Relaxed structures: amorphous Hf53Ta36Ti11 oxide

A learned potential made each cell by melting and quenching, and DFT then relaxed it at 0 K.

A cell of the glass, with its volume free (Hf17O70Ta12Ti3), relaxed in r2SCAN+rVV10:
102
Lattice="10.9774 0 0 0 10.9774 0 0 0 10.9774" pbc="T T T"
Ti 4.9 4.909 0.023
O 8.467 9.917 0.025
O 1.769 6.755 0.129
O 5.249 3.08 0.329
Hf 0.201 5.173 0.346
O 4.406 6.79 0.306
O 1.751 1.308 0.389
O 10.182 7.659 0.501
Ta 3.119 10.951 0.539
O 6.731 1.152 0.803
O 0.168 3.163 0.82
O 9.247 5.09 0.914
O 7.397 7.155 0.891
Ta 5.521 8.242 0.952
O 1.555 9.742 1.087
O 4.12 9.453 1.289
O 9.42 1.345 1.503
Hf 8.764 8.654 1.601
O 4.182 4.818 1.832
Hf 2.946 6.494 1.899
O 3.982 1.086 2.064
O 1.267 5.362 2.087
Hf 5.774 2.311 2.206
O 6.763 9.201 2.185
Hf 10.95 2.104 2.632
O 10.124 9.599 2.582
O 5.1 7.146 2.724
O 6.679 4.122 2.81
O 1.417 0.601 3.141
O 2.372 8.058 3.059
Hf 0.989 9.622 3.113
O 10.308 3.937 3.377
O 7.141 1.669 3.532
O 1.774 2.984 3.488
Ti 3.042 1.646 3.616
O 8.413 7.765 3.673
Hf 5.069 5.118 3.767
O 4.487 2.961 3.887
Hf 8.374 3.521 3.955
O 3.051 5.708 4.022
Hf 6.391 8.313 3.994
O 9.561 1.695 4.061
Hf 1.128 4.811 4.113
O 0.082 6.544 4.333
O 4.572 9.104 4.693
O 6.844 10.053 4.939
O 8.393 5.287 4.966
O 5.995 6.57 4.952
O 1.313 9.294 5.023
O 9.454 10.36 5.011
Ta 8.097 0.738 5.079
O 3.694 0.916 5.126
Ta 9.416 6.95 5.106
Hf 2.854 8.115 5.13
O 5.83 4.235 5.583
O 8.072 2.74 5.757
O 6.22 1.032 6.008
O 0.878 4.134 6.051
Ta 5.072 10.396 6.143
Hf 4.859 2.517 6.229
O 10.214 8.307 6.248
O 3.296 6.765 6.479
Ta 6.833 5.648 6.613
O 7.951 7.237 6.593
Ti 10.106 10.191 6.695
O 3.283 9.569 6.788
O 8.846 0.758 6.936
O 3.469 3.81 6.928
O 10.164 5.918 6.874
O 0.811 10.798 7.218
O 5.971 9.413 7.411
O 4.191 0.784 7.518
Ta 0.244 4.621 7.736
O 7.944 4.597 7.697
Hf 8.26 2.596 7.848
Ta 3.533 5.43 7.8
O 5.442 6.005 7.801
O 6.025 2.709 7.995
Ta 2.483 10.866 8.048
Hf 9.713 7.479 8.145
O 9.07 9.481 8.091
O 10.244 3.002 8.208
O 1.703 5.776 8.175
O 1.925 1.632 8.75
O 0.382 8.291 8.799
Hf 7.236 9.396 8.948
O 7.143 0.367 9.247
O 8.033 7.474 9.329
O 9.988 5.776 9.487
O 3.809 4.738 9.626
O 0.936 4.078 9.695
O 2.379 9.949 9.73
Hf 5.836 1.833 9.794
O 10.202 0.962 9.929
O 7.955 2.533 9.919
Ta 0.65 2.192 10.04
O 4.307 0.601 10.243
O 5.835 8.874 10.24
O 6.626 5.078 10.327
Ta 8.216 5.971 10.593
Hf 0.907 8.437 10.639
Ta 8.5 0.886 10.955

A cell of the glass, with its volume free (Hf17O67Ta10Ti4), relaxed in r2SCAN+rVV10:
98
Lattice="10.659 0 0 0 10.659 0 0 0 10.659" pbc="T T T"
O 7.494 4.843 0.099
O 9.212 9.953 0.126
O 8.808 7.476 0.177
O 8.791 2.018 0.37
Ta 4.707 7.323 0.387
O 5.561 2.781 0.489
O 4.998 5.37 0.491
Hf 1.077 4.744 0.552
O 3.118 1.276 0.768
O 4.344 9.27 0.751
Hf 7.708 0.335 0.951
O 0.611 2.825 1.106
O 2.947 3.989 1.306
O 9.72 4.737 1.275
Ta 6.382 4.147 1.448
O 1.093 8.797 1.587
O 5.697 0.523 1.662
O 7.134 9.186 1.692
O 3.261 6.942 1.836
Hf 2.108 2.071 2.241
Hf 9.543 2.575 2.26
O 1.143 5.709 2.347
O 5.594 7.626 2.468
Ti 5.238 9.571 2.472
O 7.613 3.338 2.585
O 0.301 1.054 2.721
O 8.134 6.14 2.752
Ti 2.186 8.195 2.84
O 8.28 0.712 2.885
O 5.235 4.624 2.998
Ti 10.017 5.569 3.037
Hf 3.151 5.323 3.133
Ta 7.518 7.846 3.101
O 9.154 8.723 3.226
O 3.483 9.424 3.424
O 2.198 3.614 3.664
O 10.059 3.903 3.75
O 5.82 1.855 3.928
Hf 10.027 10.384 3.932
O 2.589 1.24 4.148
O 6.207 9.874 4.14
O 1.026 9.069 4.157
O 10.585 6.489 4.428
O 2.393 6.854 4.366
Ta 7.303 1.034 4.706
O 9.266 1.732 4.656
Hf 5.757 3.703 4.806
O 7.063 7.615 4.983
O 3.914 4.775 5.118
Hf 2.327 10.237 5.207
Hf 2.581 2.933 5.523
O 8.455 10.145 5.486
O 7.395 2.789 5.628
O 8.76 5.103 5.651
O 0.263 0.053 5.783
Ta 9.403 3.351 5.762
Ta 0.964 7.035 5.924
O 4.616 2.571 6.127
O 0.655 3.21 6.106
Hf 6.058 9.067 6.083
O 6.193 5.219 6.151
O 9.675 7.761 6.246
O 4.011 9.687 6.291
O 6.173 0.476 6.48
Hf 7.869 6.56 6.596
O 2.643 1.109 6.706
O 1.307 8.808 6.831
Ta 4.387 5.663 6.928
O 2.835 6.867 6.945
O 5.313 7.407 7.031
Ta 9.765 9.622 6.991
O 0.532 5.67 7.093
O 2.783 4.164 7.183
Ta 4.442 0.981 7.301
O 7.564 8.749 7.459
O 9.083 3.062 7.587
Ti 1.148 4.054 8.042
O 9.302 0.412 8.141
Hf 2.97 8.605 8.199
O 4.86 4.902 8.545
O 8.295 6.159 8.488
O 0.957 2.298 8.615
O 9.788 8.614 8.671
O 4.235 10.185 8.706
O 4.463 2.026 8.935
Hf 9.767 2.085 9.158
O 1.645 9.23 9.448
O 10.292 4.259 9.498
O 2.245 4.519 9.549
Hf 7.823 8.808 9.52
O 3.564 7.287 9.597
O 6.69 10.54 9.902
Hf 4.068 3.841 10.04
O 6.25 7.694 10.082
Ta 9.067 5.712 10.153
O 0.351 6.512 10.377
Hf 4.68 0.497 10.525
Hf 0.125 8.545 10.51

A cell of the glass, with its volume free (Hf16O68Ta12Ti3), relaxed in r2SCAN+rVV10:
99
Lattice="10.5469 0 0 0 10.5469 0 0 0 10.5469" pbc="T T T"
O 0.539 0.474 0.03
O 5.296 6.226 0.031
O 3.044 10.323 0.193
Hf 6.458 4.623 0.53
O 0.656 3.07 0.711
O 2.403 5.74 0.745
Hf 9.64 7.532 0.662
O 8.33 5.785 0.802
O 4.839 8.661 0.823
Ta 2.502 3.903 1.068
Ta 3.904 7.074 1.105
O 8.99 1.971 1.202
Ta 1.5 9.863 1.256
O 7.057 10.498 1.284
O 3.269 2.052 1.419
O 4.388 4.356 1.704
O 6.993 3.171 1.841
O 2.224 8.094 1.926
O 10.281 9.175 1.894
O 10.318 6.56 2.411
Ta 7.363 1.367 2.456
O 6.533 5.34 2.585
O 7.956 8.014 2.649
O 1.558 0.586 2.654
O 5.37 1.742 2.724
Hf 10.455 2.575 2.719
Hf 5.873 8.932 2.667
O 1.585 3.859 2.769
O 4.752 7.111 2.796
Hf 8.394 5.937 2.917
O 4.221 9.937 3.009
Ta 5.501 3.764 3.264
O 9.204 0.984 3.406
Hf 3.531 1.07 3.498
O 9.279 4.059 3.471
Hf 1.369 7.012 3.595
Hf 9.114 9.476 3.566
O 2.9 5.699 3.783
O 7.01 10.4 3.774
O 3.72 3.104 4.095
O 6.956 2.761 4.321
O 0.887 2.495 4.578
O 0.196 8.453 4.616
O 2.799 8.065 4.737
O 5.705 8.384 4.727
Ta 2.152 4.106 4.788
O 5.449 4.858 4.821
O 0.643 5.344 4.905
O 8.472 6.327 4.953
Hf 4.435 6.715 4.968
O 5.046 1.051 5.26
O 8.323 9.093 5.326
O 2.534 0.394 5.5
Hf 9.301 4.522 5.588
Hf 6.467 9.967 5.858
Hf 1.608 9.064 6.043
Ta 6.387 2.81 6.161
O 3.202 5.117 6.159
Ti 0.545 1.784 6.441
O 9.634 2.709 6.372
O 0.113 10.541 6.546
O 2.138 2.933 6.593
O 7.529 4.184 6.646
Hf 8.798 7.673 6.608
Ti 3.855 1.003 6.695
O 7.123 1.257 6.768
O 5.236 6.905 6.828
O 1.979 7.283 6.959
O 4.671 2.832 7.091
O 4.7 9.926 7.122
O 9.768 5.677 7.185
O 7.542 9.278 7.53
O 10.379 8.297 7.691
Ta 3.14 4.161 7.871
O 7.745 6.81 8.036
O 2.063 9.527 8.098
O 0.529 1.677 8.423
O 3.447 1.096 8.549
O 4.571 5.095 8.475
Ta 5.879 6.529 8.528
O 1.782 5.276 8.558
Ta 1.404 7.156 8.712
Hf 0.163 10.146 8.67
Ti 8.887 5.36 8.802
O 5.699 8.344 9.056
Hf 3.955 9.452 9.084
O 9.255 3.612 9.228
O 7.038 4.952 9.197
O 8.864 0.564 9.312
Hf 7.224 9.867 9.448
O 10.257 6.352 9.629
O 3.093 7.604 9.611
O 5.443 0.267 9.767
O 2.965 3.272 9.765
Ta 9.954 2.105 10.057
O 0.66 8.572 10.138
O 5.558 2.898 10.242
Ta 4.185 1.687 10.271
O 8.229 8.478 10.31

A cell of the glass, with its volume free (Hf17O70Ta12Ti3), relaxed in r2SCAN+rVV10:
102
Lattice="10.9454 0 0 0 10.9454 0 0 0 10.9454" pbc="T T T"
O 8.911 1.52 0.003
O 2.229 8.077 0.342
Hf 10.873 2.343 0.528
O 4.39 3.992 0.549
Hf 0.666 9.554 0.48
O 8.508 8.017 0.753
O 1.796 5.437 0.986
Hf 6.309 7.43 1.014
O 6.086 0.638 1.127
O 4.994 9.251 1.053
Ta 8.52 4.446 1.299
Ta 2.72 3.899 1.417
O 7.165 5.728 1.355
O 0.344 0.526 1.473
O 9.874 5.793 1.566
Ta 3.352 8.497 1.701
Hf 8.028 1.291 1.813
O 2.37 10.143 1.856
O 4.57 6.913 2.043
O 3.39 1.625 2.059
O 9.444 2.747 2.068
O 6.976 3.133 2.051
O 1.131 2.868 2.188
O 10.798 8.706 2.174
O 8.701 10.466 2.471
Ta 8.724 8.619 2.56
Ta 1.738 0.999 2.806
O 6.956 8.176 2.806
Ti 5.063 1.126 2.862
O 3.024 4.587 3.265
O 2.588 7.726 3.313
O 8.297 4.656 3.426
O 6.97 1.243 3.64
O 4.967 2.669 3.805
Hf 0.653 7.817 3.758
Ta 6.661 3.543 3.973
O 0.551 5.833 4.007
Hf 4.155 6.268 4.009
O 9.443 7.526 3.994
O 4.642 10.759 3.96
O 1.687 10.792 4.288
O 5.764 5.142 4.369
O 1.772 2.257 4.451
Hf 9.548 5.569 4.59
O 4.751 8.043 4.8
Hf 1.641 4.265 4.869
O 7.062 9.886 5.088
O 9.225 0.871 5.289
O 10.515 3.895 5.256
O 0.385 8.832 5.345
Ti 7.445 0.691 5.364
O 7.584 2.913 5.541
O 2.853 5.889 5.524
Ta 5.226 9.63 5.593
Hf 2.071 0.912 6.008
O 3.763 2.162 6.17
O 8.556 5.904 6.268
Hf 9.599 2.492 6.383
O 5.987 0.733 6.639
O 3.62 10.386 6.57
O 0.355 6.587 6.836
O 1.825 4.066 6.9
O 0.458 1.828 6.979
Ti 0.398 8.385 7.053
O 5.7 8.726 7.198
O 1.077 10.332 7.254
Hf 2.224 6.034 7.535
Ta 4.616 1.727 7.75
O 8.982 1.085 7.89
O 2.072 8.11 7.947
O 8.889 3.696 8.006
Ta 8.249 5.547 8.037
O 4.149 6.457 8.047
O 2.639 1.218 8.135
O 9.875 8.986 8.08
O 6.414 5.315 8.169
O 7.652 7.474 8.429
Hf 2.889 9.956 8.482
Hf 10.655 0.117 8.567
O 6.143 2.652 8.617
Hf 1.734 3.028 8.704
O 3.846 3.39 8.749
Ta 5.575 7.497 8.658
O 1.328 5.125 9.183
O 4.478 0.358 9.29
Hf 7.998 2.178 9.299
O 0.144 1.859 9.481
O 9.408 6.268 9.454
O 4.424 8.88 9.455
O 7.079 0.342 9.61
Ta 9.005 8.289 9.748
Hf 5.452 4.317 9.817
O 1.439 10.398 9.791
O 6.813 8.764 10.224
O 5.536 6.374 10.328
O 9.799 10.05 10.296
Ta 5.728 10.412 10.449
O 7.405 3.887 10.469
O 10.823 7.831 10.485
O 1.878 2.989 10.791
O 10.005 4.065 10.809
Hf 0.16 5.82 10.802

A cell of the glass, with its volume free (Hf16O70Ta12Ti4), relaxed in r2SCAN+rVV10:
102
Lattice="10.7428 0 0 0 10.7428 0 0 0 10.7428" pbc="T T T"
O 0.605 1.671 0.032
O 1.886 3.798 0.342
O 2.478 6.51 0.452
O 10.453 7.759 0.623
O 7.872 6.662 0.723
O 3.943 9.066 0.777
O 4.599 4.807 0.933
Ta 5.907 9.954 0.989
Hf 9.835 0.855 1.193
O 7.788 4.142 1.175
Ta 1.972 1.791 1.513
O 1.547 10.613 1.513
Ta 9.19 5.55 1.623
O 0.421 5.54 1.674
O 7.38 10.652 1.848
Ti 6.121 4.454 1.944
Hf 2.655 5.027 1.907
O 4.611 0.285 2.172
O 6.006 8.402 2.252
O 3.231 2.975 2.372
O 0.366 2.195 2.497
O 1.898 8.254 2.529
Ta 3.036 9.724 2.489
Hf 10.657 8.352 2.576
O 8.68 1.757 2.66
O 9.733 10.093 2.653
O 5.97 2.949 2.766
O 9.202 7.015 3.014
O 6.459 5.801 3.162
O 3.85 6.2 3.242
O 9.329 4.618 3.333
O 2.59 0.759 3.513
Hf 4.568 1.84 3.642
Ta 5.361 7.323 3.581
Ta 7.921 0.16 3.729
O 1.801 4.811 3.763
O 3.969 8.898 4.007
Hf 9.678 2.763 4.071
O 6.217 0.732 4.363
O 0.243 7.817 4.587
O 7.769 9.221 4.557
O 4.331 3.832 4.773
Ti 3.137 5.167 4.854
Hf 9.531 6.198 4.942
O 8.561 1.312 5.162
O 0.174 10.647 5.21
O 0.464 2.574 5.403
O 5.704 7.621 5.405
O 3.931 1.506 5.518
Hf 1.903 1.03 5.551
O 8.987 4.047 5.635
O 7.743 6.292 5.822
O 3.24 6.728 6.016
O 2.384 9.911 6.06
Ta 0.267 9.051 6.159
O 6.379 2.946 6.252
O 0.2 5.556 6.344
O 9.317 8.045 6.339
Hf 3.975 8.711 6.319
Ta 7.364 8.496 6.417
O 2.549 4.425 6.533
O 5.713 9.83 6.464
Hf 6.699 0.934 6.633
Hf 4.194 3.087 6.838
Hf 7.209 4.668 6.913
Hf 10.451 3.601 7.028
O 1.508 7.935 7.067
O 8.029 10.172 7.31
O 2.282 1.875 7.386
O 5.23 4.829 7.448
Ta 1.823 6.096 7.397
O 5.082 1.45 7.904
O 6.658 7.598 7.89
O 10.528 9.81 7.97
O 8.785 4.087 8.089
O 7.81 1.703 8.24
O 10.508 1.861 8.241
O 3.931 8.591 8.336
O 0.973 4.277 8.583
Ti 9.205 0.597 8.691
O 3.645 3.4 8.942
O 3.112 6.088 8.853
O 0.538 6.75 8.885
O 8.946 7.712 9.148
Hf 1.728 2.441 9.242
O 6.98 5.324 9.197
Hf 4.894 5.008 9.491
Ta 10.598 8.595 9.61
Ti 4.794 1.842 9.664
Ta 7.225 7.272 9.768
Hf 8.052 3.476 9.903
O 1.743 8.864 9.888
O 5.992 3.22 10.045
Ta 3.39 7.89 9.997
O 5.175 6.944 10.164
O 6.767 9.013 10.346
O 9.713 10.21 10.312
O 5.72 0.569 10.437
Hf 0.804 5.452 10.369
O 3.116 1.485 10.542
O 8.752 1.719 10.487
O 9.657 4.758 10.549
